Relaxed structures from a DFT study of an adlayer of NO on Si-terminated TiSi(210) (axes b < c < a)

They can include metastable forms and reference structures, such as a clean host or a free molecule. Learned potentials proposed many of the starting structures, and made any amorphous part.

A slab (N5O5Si32Ti32), relaxed in rev-vdW-DF2 with the first 36 atoms held:
74
Lattice="10.9641 0 0 -4.5495 8.8918 0 0 0 25" pbc="T T F"
Si -0.157 1.901 6
Si 4.657 3.206 6
Si -2.432 6.347 6
Si 2.382 7.652 6
Ti 2.087 3.151 6.142
Ti 6.984 4.295 6.142
Ti -0.188 7.597 6.142
Ti 4.709 8.741 6.142
Ti 1.447 0.019 6.636
Ti 6.344 1.162 6.636
Ti -0.828 4.465 6.636
Ti 4.069 5.608 6.636
Si 3.774 1.107 6.778
Si 8.588 2.413 6.778
Si 1.499 5.553 6.778
Si 6.313 6.859 6.778
Si 8.401 0.67 8.426
Si 2.251 1.975 8.426
Si 6.126 5.116 8.426
Si -0.024 6.421 8.426
Ti -0.319 1.92 8.568
Ti 4.578 3.064 8.568
Ti -2.594 6.366 8.568
Ti 2.303 7.51 8.568
Ti 7.73 3.234 9.062
Ti 1.663 4.377 9.062
Ti 5.455 7.68 9.062
Ti -0.612 8.823 9.062
Si 6.182 1.181 9.204
Si -0.907 4.322 9.204
Si 3.907 5.627 9.204
Si -3.182 8.768 9.204
Si -0.155 0.744 10.852
Si 3.72 3.885 10.852
Si -2.43 5.19 10.852
Si 1.445 8.331 10.852
Ti 8.245 0.68 10.991
Ti 2.162 1.835 11.012
Ti 5.972 5.128 10.987
Ti -0.107 6.297 11.016
Ti 5.346 2.004 11.483
Ti -0.73 3.149 11.485
Ti 3.058 6.451 11.487
Ti -3.017 7.572 11.489
Si 7.678 3.086 11.593
Si 1.509 4.41 11.591
Si 5.367 7.541 11.61
Si -0.777 8.867 11.683
Si 1.26 2.817 13.303
Si 6.214 3.84 13.262
Si -0.956 7.157 13.346
Si 3.922 8.324 13.333
Ti -2.51 5.031 13.392
Ti -0.204 0.642 13.534
Ti 3.6 3.914 13.496
Ti 1.317 8.321 13.521
Ti 0.752 5.377 13.832
Ti 8.04 1.944 13.911
Ti 5.667 6.271 13.885
Ti 2.92 0.986 14.128
Si -3.109 7.538 14.13
Si 5.53 1.83 14.266
Si -0.81 3.452 14.336
Si 3.171 6.289 14.291
N 1.186 0.16 14.924
N 9.809 1.795 14.93
N 3.967 2.423 14.91
N 7.485 5.993 14.91
N 1.559 6.751 14.979
O 3.729 3.646 15.457
O 1.317 8.012 15.46
O 6.284 5.957 15.642
O 8.637 1.645 15.685
O 2.044 0.824 15.795

A slab (N5O5Si32Ti32), relaxed in rev-vdW-DF2 with the first 36 atoms held:
74
Lattice="10.9641 0 0 -4.5495 8.8918 0 0 0 25" pbc="T T F"
Si -0.157 1.901 6
Si 4.657 3.206 6
Si -2.432 6.347 6
Si 2.382 7.652 6
Ti 2.087 3.151 6.142
Ti 6.984 4.295 6.142
Ti -0.188 7.597 6.142
Ti 4.709 8.741 6.142
Ti 1.447 0.019 6.636
Ti 6.344 1.162 6.636
Ti -0.828 4.465 6.636
Ti 4.069 5.608 6.636
Si 3.774 1.107 6.778
Si 8.588 2.413 6.778
Si 1.499 5.553 6.778
Si 6.313 6.859 6.778
Si 8.401 0.67 8.426
Si 2.251 1.975 8.426
Si 6.126 5.116 8.426
Si -0.024 6.421 8.426
Ti -0.319 1.92 8.568
Ti 4.578 3.064 8.568
Ti -2.594 6.366 8.568
Ti 2.303 7.51 8.568
Ti 7.73 3.234 9.062
Ti 1.663 4.377 9.062
Ti 5.455 7.68 9.062
Ti -0.612 8.823 9.062
Si 6.182 1.181 9.204
Si -0.907 4.322 9.204
Si 3.907 5.627 9.204
Si -3.182 8.768 9.204
Si -0.155 0.744 10.852
Si 3.72 3.885 10.852
Si -2.43 5.19 10.852
Si 1.445 8.331 10.852
Ti 2.177 1.841 10.994
Ti 5.974 5.111 10.993
Ti -0.102 6.286 10.997
Ti 8.193 0.652 11.228
Ti 5.302 2.035 11.487
Ti -0.71 3.17 11.479
Ti 3.061 6.431 11.481
Ti -2.985 7.593 11.479
Si 1.518 4.402 11.611
Si 5.434 7.508 11.595
Si -0.753 8.847 11.629
Si 7.67 3.111 11.655
Si 1.236 2.764 13.297
Si 6.126 3.886 13.267
Si -0.982 7.215 13.335
N 7.704 0.547 13.355
Ti 3.557 3.816 13.414
Ti -2.548 5.093 13.409
Si 4.067 7.98 13.386
Ti 1.41 8.319 13.395
Ti -0.231 0.633 13.558
Ti 2.943 0.892 13.914
Ti 0.766 5.387 13.918
Ti 5.773 6.256 14.004
Ti 7.913 2.194 14.298
Si -0.794 3.498 14.335
Si -3.064 7.78 14.284
Si 3.211 6.079 14.407
Si 5.312 1.788 14.5
N 3.76 2.534 14.939
N 1.696 6.971 14.893
N 9.683 1.898 15.001
N 7.622 6.133 14.965
O 10.443 0.848 15.458
O 6.562 1.974 15.566
O 2.943 1.626 15.658
O 6.446 6.036 15.741
O 0.847 6.144 15.659

A slab (N6O6Si32Ti32), relaxed in rev-vdW-DF2 with the first 36 atoms held:
76
Lattice="10.9641 0 0 -4.5495 8.8918 0 0 0 25" pbc="T T F"
Si -0.157 1.901 6
Si 4.657 3.206 6
Si -2.432 6.347 6
Si 2.382 7.652 6
Ti 2.087 3.151 6.142
Ti 6.984 4.295 6.142
Ti -0.188 7.597 6.142
Ti 4.709 8.741 6.142
Ti 1.447 0.019 6.636
Ti 6.344 1.162 6.636
Ti -0.828 4.465 6.636
Ti 4.069 5.608 6.636
Si 3.774 1.107 6.778
Si 8.588 2.413 6.778
Si 1.499 5.553 6.778
Si 6.313 6.859 6.778
Si 8.401 0.67 8.426
Si 2.251 1.975 8.426
Si 6.126 5.116 8.426
Si -0.024 6.421 8.426
Ti -0.319 1.92 8.568
Ti 4.578 3.064 8.568
Ti -2.594 6.366 8.568
Ti 2.303 7.51 8.568
Ti 7.73 3.234 9.062
Ti 1.663 4.377 9.062
Ti 5.455 7.68 9.062
Ti -0.612 8.823 9.062
Si 6.182 1.181 9.204
Si -0.907 4.322 9.204
Si 3.907 5.627 9.204
Si -3.182 8.768 9.204
Si -0.155 0.744 10.852
Si 3.72 3.885 10.852
Si -2.43 5.19 10.852
Si 1.445 8.331 10.852
Ti 8.247 0.674 10.975
Ti 2.142 1.858 11.013
Ti 5.972 5.12 10.975
Ti -0.133 6.304 11.013
Ti 5.354 2.013 11.483
Ti -0.73 3.134 11.487
Ti 3.079 6.459 11.483
Ti -3.005 7.58 11.487
Si 7.675 3.08 11.574
Si 5.4 7.526 11.574
Si 3.772 0.016 11.661
Si 1.497 4.462 11.661
Si 1.345 2.798 13.309
Si 6.247 3.851 13.261
Si -0.929 7.243 13.31
Si 3.972 8.297 13.262
Ti -0.147 0.562 13.505
Ti 3.633 3.93 13.508
Ti -2.422 5.008 13.505
Ti 1.358 8.376 13.508
Ti 7.992 1.847 13.855
Ti 5.717 6.292 13.855
Ti 2.961 0.993 14.142
Si -0.777 3.091 14.148
Ti 0.686 5.439 14.142
Si -3.052 7.537 14.148
Si 5.52 1.864 14.257
Si 3.245 6.31 14.256
N 1.225 0.156 14.928
N 9.741 1.579 14.915
N 3.98 2.449 14.94
N -1.049 4.602 14.928
N 7.466 6.025 14.915
N 1.706 6.895 14.94
O 3.736 3.672 15.475
O 1.462 8.118 15.475
O 8.549 1.503 15.637
O 6.274 5.949 15.637
O 2.055 0.849 15.799
O -0.22 5.295 15.799

A slab (N6O6Si32Ti32), relaxed in rev-vdW-DF2 with the first 36 atoms held:
76
Lattice="10.9641 0 0 -4.5495 8.8918 0 0 0 25" pbc="T T F"
Si -0.157 1.901 6
Si 4.657 3.206 6
Si -2.432 6.347 6
Si 2.382 7.652 6
Ti 2.087 3.151 6.142
Ti 6.984 4.295 6.142
Ti -0.188 7.597 6.142
Ti 4.709 8.741 6.142
Ti 1.447 0.019 6.636
Ti 6.344 1.162 6.636
Ti -0.828 4.465 6.636
Ti 4.069 5.608 6.636
Si 3.774 1.107 6.778
Si 8.588 2.413 6.778
Si 1.499 5.553 6.778
Si 6.313 6.859 6.778
Si 8.401 0.67 8.426
Si 2.251 1.975 8.426
Si 6.126 5.116 8.426
Si -0.024 6.421 8.426
Ti -0.319 1.92 8.568
Ti 4.578 3.064 8.568
Ti -2.594 6.366 8.568
Ti 2.303 7.51 8.568
Ti 7.73 3.234 9.062
Ti 1.663 4.377 9.062
Ti 5.455 7.68 9.062
Ti -0.612 8.823 9.062
Si 6.182 1.181 9.204
Si -0.907 4.322 9.204
Si 3.907 5.627 9.204
Si -3.182 8.768 9.204
Si -0.155 0.744 10.852
Si 3.72 3.885 10.852
Si -2.43 5.19 10.852
Si 1.445 8.331 10.852
Ti 2.192 1.824 10.983
Ti -0.082 6.269 10.983
Ti 8.175 0.648 11.253
Ti 5.901 5.094 11.252
Ti 5.293 2.006 11.437
Ti 3.018 6.452 11.437
Ti -0.691 3.162 11.485
Ti -2.966 7.607 11.485
Si 7.707 3.09 11.6
Si 1.533 4.389 11.616
Si 5.432 7.535 11.6
Si -0.742 8.835 11.616
Si 1.32 2.717 13.278
Si -0.955 7.163 13.278
N 7.605 0.546 13.431
Si 6.318 3.556 13.376
Ti 3.651 3.846 13.379
N 5.33 4.993 13.43
Si 4.044 8.001 13.376
Ti 1.377 8.293 13.379
Ti -0.144 0.555 13.58
Ti -2.419 5.001 13.58
Ti 3.048 0.875 13.905
Ti 0.774 5.321 13.905
Si -0.681 3.332 14.278
Si -2.956 7.778 14.278
Ti 8.019 2.029 14.564
Ti 5.745 6.474 14.566
Si 5.397 1.641 14.676
Si 3.123 6.086 14.677
N 3.885 2.542 14.907
N 1.61 6.988 14.907
N 9.85 1.759 15.076
N 7.576 6.205 15.076
O -0.292 0.768 15.533
O -2.566 5.213 15.533
O 2.983 1.693 15.624
O 0.709 6.14 15.624
O 6.628 1.776 15.784
O 4.353 6.221 15.785

A slab (N6O6Si32Ti32), relaxed in rev-vdW-DF2 with the first 36 atoms held:
76
Lattice="10.9641 0 0 -4.5495 8.8918 0 0 0 25" pbc="T T F"
Si -0.157 1.901 6
Si 4.657 3.206 6
Si -2.432 6.347 6
Si 2.382 7.652 6
Ti 2.087 3.151 6.142
Ti 6.984 4.295 6.142
Ti -0.188 7.597 6.142
Ti 4.709 8.741 6.142
Ti 1.447 0.019 6.636
Ti 6.344 1.162 6.636
Ti -0.828 4.465 6.636
Ti 4.069 5.608 6.636
Si 3.774 1.107 6.778
Si 8.588 2.413 6.778
Si 1.499 5.553 6.778
Si 6.313 6.859 6.778
Si 8.401 0.67 8.426
Si 2.251 1.975 8.426
Si 6.126 5.116 8.426
Si -0.024 6.421 8.426
Ti -0.319 1.92 8.568
Ti 4.578 3.064 8.568
Ti -2.594 6.366 8.568
Ti 2.303 7.51 8.568
Ti 7.73 3.234 9.062
Ti 1.663 4.377 9.062
Ti 5.455 7.68 9.062
Ti -0.612 8.823 9.062
Si 6.182 1.181 9.204
Si -0.907 4.322 9.204
Si 3.907 5.627 9.204
Si -3.182 8.768 9.204
Si -0.155 0.744 10.852
Si 3.72 3.885 10.852
Si -2.43 5.19 10.852
Si 1.445 8.331 10.852
Ti 8.239 0.665 11.003
Ti 2.144 1.852 11.013
Ti 5.963 5.132 10.974
Ti -0.135 6.302 11.014
Ti 5.362 2.006 11.487
Ti -0.724 3.147 11.507
Ti 3.073 6.454 11.495
Ti -3.024 7.581 11.47
Si 7.682 3.085 11.58
Si 1.51 4.445 11.623
Si 5.375 7.535 11.591
Si 3.764 0.003 11.665
Si 1.341 2.792 13.309
Si 6.258 3.854 13.264
Si -0.945 7.232 13.312
Si 3.937 8.277 13.351
Ti 1.307 8.373 13.442
Ti -0.168 0.563 13.517
Ti 3.62 3.944 13.553
Ti -2.387 5.027 13.558
Ti 8.027 1.87 13.873
Ti 0.721 5.407 13.939
Ti 5.625 6.281 13.867
Ti 2.962 0.974 14.125
Si -3.089 7.505 14.134
Si 5.552 1.83 14.206
Si -0.746 3.133 14.22
Si 3.038 6.338 14.201
N 1.224 0.134 14.912
N 4.033 2.389 14.929
N 7.418 5.995 14.918
N 9.767 1.614 14.96
N -0.962 4.667 14.977
N 1.075 8.253 15.31
O 3.828 3.631 15.462
O 6.214 5.96 15.633
O 8.549 1.527 15.657
O -0.009 5.398 15.69
O 2.079 0.792 15.789
O 0.918 8.181 16.468

A slab (N7O7Si32Ti32), relaxed in rev-vdW-DF2 with the first 36 atoms held:
78
Lattice="10.9641 0 0 -4.5495 8.8918 0 0 0 25" pbc="T T F"
Si -0.157 1.901 6
Si 4.657 3.206 6
Si -2.432 6.347 6
Si 2.382 7.652 6
Ti 2.087 3.151 6.142
Ti 6.984 4.295 6.142
Ti -0.188 7.597 6.142
Ti 4.709 8.741 6.142
Ti 1.447 0.019 6.636
Ti 6.344 1.162 6.636
Ti -0.828 4.465 6.636
Ti 4.069 5.608 6.636
Si 3.774 1.107 6.778
Si 8.588 2.413 6.778
Si 1.499 5.553 6.778
Si 6.313 6.859 6.778
Si 8.401 0.67 8.426
Si 2.251 1.975 8.426
Si 6.126 5.116 8.426
Si -0.024 6.421 8.426
Ti -0.319 1.92 8.568
Ti 4.578 3.064 8.568
Ti -2.594 6.366 8.568
Ti 2.303 7.51 8.568
Ti 7.73 3.234 9.062
Ti 1.663 4.377 9.062
Ti 5.455 7.68 9.062
Ti -0.612 8.823 9.062
Si 6.182 1.181 9.204
Si -0.907 4.322 9.204
Si 3.907 5.627 9.204
Si -3.182 8.768 9.204
Si -0.155 0.744 10.852
Si 3.72 3.885 10.852
Si -2.43 5.19 10.852
Si 1.445 8.331 10.852
Ti 5.986 5.135 10.937
Ti 8.243 0.665 10.967
Ti 2.145 1.853 10.996
Ti -0.125 6.308 10.996
Ti 5.34 2.001 11.501
Ti -0.751 3.128 11.513
Ti 3.051 6.453 11.477
Ti -3.015 7.578 11.478
Si 7.668 3.062 11.582
Si 5.379 7.52 11.558
Si 1.481 4.457 11.662
Si -0.791 8.89 11.677
Si 5.982 3.941 13.098
Si 3.924 8.281 13.233
Si 1.316 2.737 13.255
Si -0.956 7.179 13.294
Ti -0.14 0.485 13.439
Ti 3.519 3.93 13.51
Ti 1.296 8.373 13.486
Ti -2.45 4.896 13.708
Ti 5.638 6.342 13.852
Ti 8.045 1.792 14.071
Si -3.07 7.493 14.096
Ti 2.846 0.923 14.216
Si 5.312 1.857 14.222
Si -0.698 3.046 14.221
Ti 0.659 5.444 14.178
Si 3.195 6.312 14.28
N 7.129 3.515 14.404
N 1.167 0.077 14.922
N 9.871 1.487 14.899
N 3.77 2.433 14.944
N 7.386 6.04 14.906
N 1.667 6.943 14.95
N -1.003 4.526 15.055
O 6.519 2.536 15.33
O 3.611 3.649 15.502
O 1.441 8.176 15.47
O 6.22 6 15.646
O 8.791 1.278 15.735
O 1.909 0.768 15.863
O -0.157 5.26 15.874

A slab (N7O7Si32Ti32), relaxed in rev-vdW-DF2 with the first 36 atoms held:
78
Lattice="10.9641 0 0 -4.5495 8.8918 0 0 0 25" pbc="T T F"
Si -0.157 1.901 6
Si 4.657 3.206 6
Si -2.432 6.347 6
Si 2.382 7.652 6
Ti 2.087 3.151 6.142
Ti 6.984 4.295 6.142
Ti -0.188 7.597 6.142
Ti 4.709 8.741 6.142
Ti 1.447 0.019 6.636
Ti 6.344 1.162 6.636
Ti -0.828 4.465 6.636
Ti 4.069 5.608 6.636
Si 3.774 1.107 6.778
Si 8.588 2.413 6.778
Si 1.499 5.553 6.778
Si 6.313 6.859 6.778
Si 8.401 0.67 8.426
Si 2.251 1.975 8.426
Si 6.126 5.116 8.426
Si -0.024 6.421 8.426
Ti -0.319 1.92 8.568
Ti 4.578 3.064 8.568
Ti -2.594 6.366 8.568
Ti 2.303 7.51 8.568
Ti 7.73 3.234 9.062
Ti 1.663 4.377 9.062
Ti 5.455 7.68 9.062
Ti -0.612 8.823 9.062
Si 6.182 1.181 9.204
Si -0.907 4.322 9.204
Si 3.907 5.627 9.204
Si -3.182 8.768 9.204
Si -0.155 0.744 10.852
Si 3.72 3.885 10.852
Si -2.43 5.19 10.852
Si 1.445 8.331 10.852
Ti 8.244 0.7 10.931
Ti 2.156 1.861 10.998
Ti 5.97 5.119 10.982
Ti -0.129 6.293 11.01
Ti 5.336 1.997 11.476
Ti -0.729 3.135 11.482
Ti 3.062 6.457 11.476
Ti -3.02 7.572 11.527
Si 7.664 3.075 11.559
Si 5.394 7.533 11.597
Si 3.751 0.001 11.664
Si 1.501 4.444 11.677
Si 3.771 8.364 13.125
Si 6.235 3.83 13.242
Si 1.348 2.732 13.301
Si -0.961 7.187 13.283
Ti -2.394 4.946 13.423
Ti 3.618 3.915 13.519
Ti 1.264 8.343 13.508
Ti -0.123 0.458 13.679
Ti 7.97 1.875 13.853
Ti 5.762 6.339 13.864
Ti 2.994 0.986 14.141
Si -0.765 3.065 14.097
Ti 0.624 5.362 14.161
Si 5.529 1.851 14.276
Si 3.187 6.234 14.282
Si -2.972 7.415 14.319
N 4.248 7.631 14.702
N 9.702 1.596 14.896
N 3.996 2.457 14.944
N -1.076 4.559 14.908
N 7.484 5.858 14.913
N 1.634 6.833 14.916
N 1.364 0.087 15.005
O 5.553 7.907 15.117
O 3.755 3.671 15.497
O 6.33 5.395 15.491
O 1.432 8.069 15.456
O 8.544 1.554 15.655
O 2.199 0.804 15.844
O -0.301 5.255 15.818

A slab (N7O7Si32Ti32), relaxed in rev-vdW-DF2 with the first 36 atoms held:
78
Lattice="10.9641 0 0 -4.5495 8.8918 0 0 0 25" pbc="T T F"
Si -0.157 1.901 6
Si 4.657 3.206 6
Si -2.432 6.347 6
Si 2.382 7.652 6
Ti 2.087 3.151 6.142
Ti 6.984 4.295 6.142
Ti -0.188 7.597 6.142
Ti 4.709 8.741 6.142
Ti 1.447 0.019 6.636
Ti 6.344 1.162 6.636
Ti -0.828 4.465 6.636
Ti 4.069 5.608 6.636
Si 3.774 1.107 6.778
Si 8.588 2.413 6.778
Si 1.499 5.553 6.778
Si 6.313 6.859 6.778
Si 8.401 0.67 8.426
Si 2.251 1.975 8.426
Si 6.126 5.116 8.426
Si -0.024 6.421 8.426
Ti -0.319 1.92 8.568
Ti 4.578 3.064 8.568
Ti -2.594 6.366 8.568
Ti 2.303 7.51 8.568
Ti 7.73 3.234 9.062
Ti 1.663 4.377 9.062
Ti 5.455 7.68 9.062
Ti -0.612 8.823 9.062
Si 6.182 1.181 9.204
Si -0.907 4.322 9.204
Si 3.907 5.627 9.204
Si -3.182 8.768 9.204
Si -0.155 0.744 10.852
Si 3.72 3.885 10.852
Si -2.43 5.19 10.852
Si 1.445 8.331 10.852
Ti 8.232 0.69 10.954
Ti 2.155 1.855 10.982
Ti 5.981 5.137 10.959
Ti -0.111 6.293 10.992
Ti 5.32 1.977 11.492
Ti -0.765 3.131 11.515
Ti 3.055 6.451 11.469
Ti -3.023 7.591 11.492
Si 7.633 3.073 11.595
Si 5.384 7.53 11.564
Si -0.783 8.847 11.611
Si 1.486 4.441 11.679
Si 5.899 3.921 13.122
Si 1.283 2.666 13.237
Si 3.915 8.338 13.188
Si -0.99 7.137 13.271
Ti -0.109 0.519 13.489
Ti 3.442 3.959 13.478
Ti 1.268 8.34 13.519
Ti 8.43 4.885 13.69
Ti 2.889 0.805 13.906
Ti 5.628 6.344 13.861
Ti 7.876 1.805 14.082
Si 5.064 1.892 14.214
Si -0.779 3.04 14.239
Si -3.072 7.526 14.167
Ti 0.698 5.359 14.307
Si 3.217 6.454 14.274
N 7.017 3.524 14.451
N 9.752 1.463 14.882
N 7.368 6.064 14.944
N 1.268 0.153 14.966
N 2.103 4.222 15.004
N -1.083 4.548 15.048
N 1.69 6.945 15.015
O 6.342 2.534 15.325
O 1.402 8.211 15.46
O 3.136 3.82 15.608
O 2.187 0.914 15.683
O 8.662 1.279 15.717
O 6.181 6.024 15.661
O -0.399 5.387 15.886

A slab (N7O7Si32Ti32), relaxed in rev-vdW-DF2 with the first 36 atoms held:
78
Lattice="10.9641 0 0 -4.5495 8.8918 0 0 0 25" pbc="T T F"
Si -0.157 1.901 6
Si 4.657 3.206 6
Si -2.432 6.347 6
Si 2.382 7.652 6
Ti 2.087 3.151 6.142
Ti 6.984 4.295 6.142
Ti -0.188 7.597 6.142
Ti 4.709 8.741 6.142
Ti 1.447 0.019 6.636
Ti 6.344 1.162 6.636
Ti -0.828 4.465 6.636
Ti 4.069 5.608 6.636
Si 3.774 1.107 6.778
Si 8.588 2.413 6.778
Si 1.499 5.553 6.778
Si 6.313 6.859 6.778
Si 8.401 0.67 8.426
Si 2.251 1.975 8.426
Si 6.126 5.116 8.426
Si -0.024 6.421 8.426
Ti -0.319 1.92 8.568
Ti 4.578 3.064 8.568
Ti -2.594 6.366 8.568
Ti 2.303 7.51 8.568
Ti 7.73 3.234 9.062
Ti 1.663 4.377 9.062
Ti 5.455 7.68 9.062
Ti -0.612 8.823 9.062
Si 6.182 1.181 9.204
Si -0.907 4.322 9.204
Si 3.907 5.627 9.204
Si -3.182 8.768 9.204
Si -0.155 0.744 10.852
Si 3.72 3.885 10.852
Si -2.43 5.19 10.852
Si 1.445 8.331 10.852
Ti 5.975 5.122 10.945
Ti 8.244 0.659 10.974
Ti 2.139 1.857 11.018
Ti -0.122 6.305 11.003
Ti 5.35 2.013 11.466
Ti -0.731 3.135 11.512
Ti 3.074 6.457 11.48
Ti -3.007 7.577 11.49
Si 7.687 3.066 11.592
Si 5.391 7.52 11.571
Si 3.769 0.006 11.661
Si 1.494 4.457 11.672
Si 6.153 3.884 13.17
Si 1.327 2.788 13.321
Si -0.93 7.217 13.3
Si 3.986 8.311 13.28
Ti -0.082 0.539 13.442
Ti 3.605 3.915 13.53
Ti -2.447 4.966 13.536
Ti 1.354 8.36 13.497
Ti 5.704 6.28 13.847
Ti 7.917 1.953 13.985
Si -3.04 7.509 14.139
Ti 2.932 0.958 14.159
Si 5.443 1.829 14.165
Si -0.786 3.033 14.239
Ti 0.673 5.427 14.15
Si 3.239 6.32 14.252
N 1.215 0.12 14.926
N 9.771 1.448 14.855
N 7.449 6.014 14.915
N 1.697 6.899 14.934
N 3.98 2.415 14.958
N -1.032 4.569 14.972
N 7.345 3.064 15.436
O 3.726 3.652 15.482
O 1.452 8.121 15.474
O 8.736 1.001 15.601
O 6.259 5.987 15.642
O 2.015 0.828 15.812
O -0.202 5.297 15.816
O 7.078 3.561 16.458

A slab (N8O8Si32Ti32), relaxed in rev-vdW-DF2 with the first 36 atoms held:
80
Lattice="10.9641 0 0 -4.5495 8.8918 0 0 0 25" pbc="T T F"
Si -0.157 1.901 6
Si 4.657 3.206 6
Si -2.432 6.347 6
Si 2.382 7.652 6
Ti 2.087 3.151 6.142
Ti 6.984 4.295 6.142
Ti -0.188 7.597 6.142
Ti 4.709 8.741 6.142
Ti 1.447 0.019 6.636
Ti 6.344 1.162 6.636
Ti -0.828 4.465 6.636
Ti 4.069 5.608 6.636
Si 3.774 1.107 6.778
Si 8.588 2.413 6.778
Si 1.499 5.553 6.778
Si 6.313 6.859 6.778
Si 8.401 0.67 8.426
Si 2.251 1.975 8.426
Si 6.126 5.116 8.426
Si -0.024 6.421 8.426
Ti -0.319 1.92 8.568
Ti 4.578 3.064 8.568
Ti -2.594 6.366 8.568
Ti 2.303 7.51 8.568
Ti 7.73 3.234 9.062
Ti 1.663 4.377 9.062
Ti 5.455 7.68 9.062
Ti -0.612 8.823 9.062
Si 6.182 1.181 9.204
Si -0.907 4.322 9.204
Si 3.907 5.627 9.204
Si -3.182 8.768 9.204
Si -0.155 0.744 10.852
Si 3.72 3.885 10.852
Si -2.43 5.19 10.852
Si 1.445 8.331 10.852
Ti 8.237 0.696 10.927
Ti 5.985 5.134 10.934
Ti 2.163 1.858 10.977
Ti -0.122 6.301 10.992
Ti 5.31 1.978 11.479
Ti -0.754 3.129 11.504
Ti 3.031 6.441 11.46
Ti -3.034 7.573 11.517
Si 7.653 3.055 11.569
Si 5.372 7.522 11.577
Si 1.484 4.443 11.679
Si -0.815 8.872 11.674
Si 5.965 3.905 13.069
Si 3.719 8.318 13.08
Si 1.321 2.674 13.24
Si -1.004 7.132 13.265
Ti 3.502 3.932 13.534
Ti 1.204 8.354 13.476
Ti -0.126 0.391 13.61
Ti -2.443 4.851 13.58
Ti 5.646 6.372 13.85
Ti 8.051 1.728 14.114
Si -0.693 3.063 14.15
Ti 2.888 0.912 14.201
Si 5.327 1.855 14.221
Ti 0.604 5.395 14.19
N 7.168 3.445 14.306
Si 3.123 6.254 14.32
Si -3.026 7.388 14.255
N 4.176 7.686 14.72
N 9.895 1.561 14.923
N 3.784 2.439 14.938
N 7.375 5.883 14.895
N 1.579 6.915 14.928
N 1.302 0.026 15.004
N -1.052 4.53 14.995
O 5.496 7.947 15.088
O 6.531 2.551 15.316
O 3.624 3.634 15.533
O 6.216 5.5 15.506
O 1.385 8.149 15.46
O 8.853 1.446 15.812
O 2.067 0.737 15.903
O -0.266 5.26 15.871

A slab (N8O8Si32Ti32), relaxed in rev-vdW-DF2 with the first 36 atoms held:
80
Lattice="10.9641 0 0 -4.5495 8.8918 0 0 0 25" pbc="T T F"
Si -0.157 1.901 6
Si 4.657 3.206 6
Si -2.432 6.347 6
Si 2.382 7.652 6
Ti 2.087 3.151 6.142
Ti 6.984 4.295 6.142
Ti -0.188 7.597 6.142
Ti 4.709 8.741 6.142
Ti 1.447 0.019 6.636
Ti 6.344 1.162 6.636
Ti -0.828 4.465 6.636
Ti 4.069 5.608 6.636
Si 3.774 1.107 6.778
Si 8.588 2.413 6.778
Si 1.499 5.553 6.778
Si 6.313 6.859 6.778
Si 8.401 0.67 8.426
Si 2.251 1.975 8.426
Si 6.126 5.116 8.426
Si -0.024 6.421 8.426
Ti -0.319 1.92 8.568
Ti 4.578 3.064 8.568
Ti -2.594 6.366 8.568
Ti 2.303 7.51 8.568
Ti 7.73 3.234 9.062
Ti 1.663 4.377 9.062
Ti 5.455 7.68 9.062
Ti -0.612 8.823 9.062
Si 6.182 1.181 9.204
Si -0.907 4.322 9.204
Si 3.907 5.627 9.204
Si -3.182 8.768 9.204
Si -0.155 0.744 10.852
Si 3.72 3.885 10.852
Si -2.43 5.19 10.852
Si 1.445 8.331 10.852
Ti 2.213 1.81 10.938
Ti 5.963 5.16 10.94
Ti 8.232 0.702 10.964
Ti -0.125 6.287 10.995
Ti -3.031 7.571 11.441
Ti 5.322 2.006 11.453
Ti -0.731 3.169 11.491
Ti 3.05 6.444 11.505
Si 1.484 4.4 11.593
Si 5.378 7.539 11.608
Si 7.698 3.074 11.702
Si -0.792 8.848 11.687
Si 1.292 2.49 13.076
Si 6.149 4.046 13.164
Si -1.114 7.035 13.244
Si 3.712 8.396 13.159
Ti -0.14 0.395 13.529
Ti 3.548 4.031 13.509
Ti 1.145 8.414 13.567
Ti 8.436 4.777 13.739
Si 5.463 2.104 14.042
Ti 5.535 6.401 13.951
Si -0.972 2.739 14.131
Ti 0.579 5.234 14.068
Si 2.923 6.355 14.124
Ti 3.071 0.724 14.449
Si -3.118 7.283 14.373
N 1.448 3.538 14.487
N 3.892 2.515 14.732
N 4.873 8.288 14.683
N 1.208 0.341 14.905
N 1.473 6.887 14.858
N 8.473 2.992 14.996
N 4.051 5.378 14.983
N 6.095 0.923 15.218
Ti 8.083 1.01 15.156
O 4.926 0.126 15.338
O 0.193 3.534 15.258
O 8.258 4.277 15.559
O 5.222 5.587 15.67
O 0.676 6.162 15.726
O -2.609 8.261 15.75
O 3.28 2.025 15.856
O 4.474 8.575 16.033
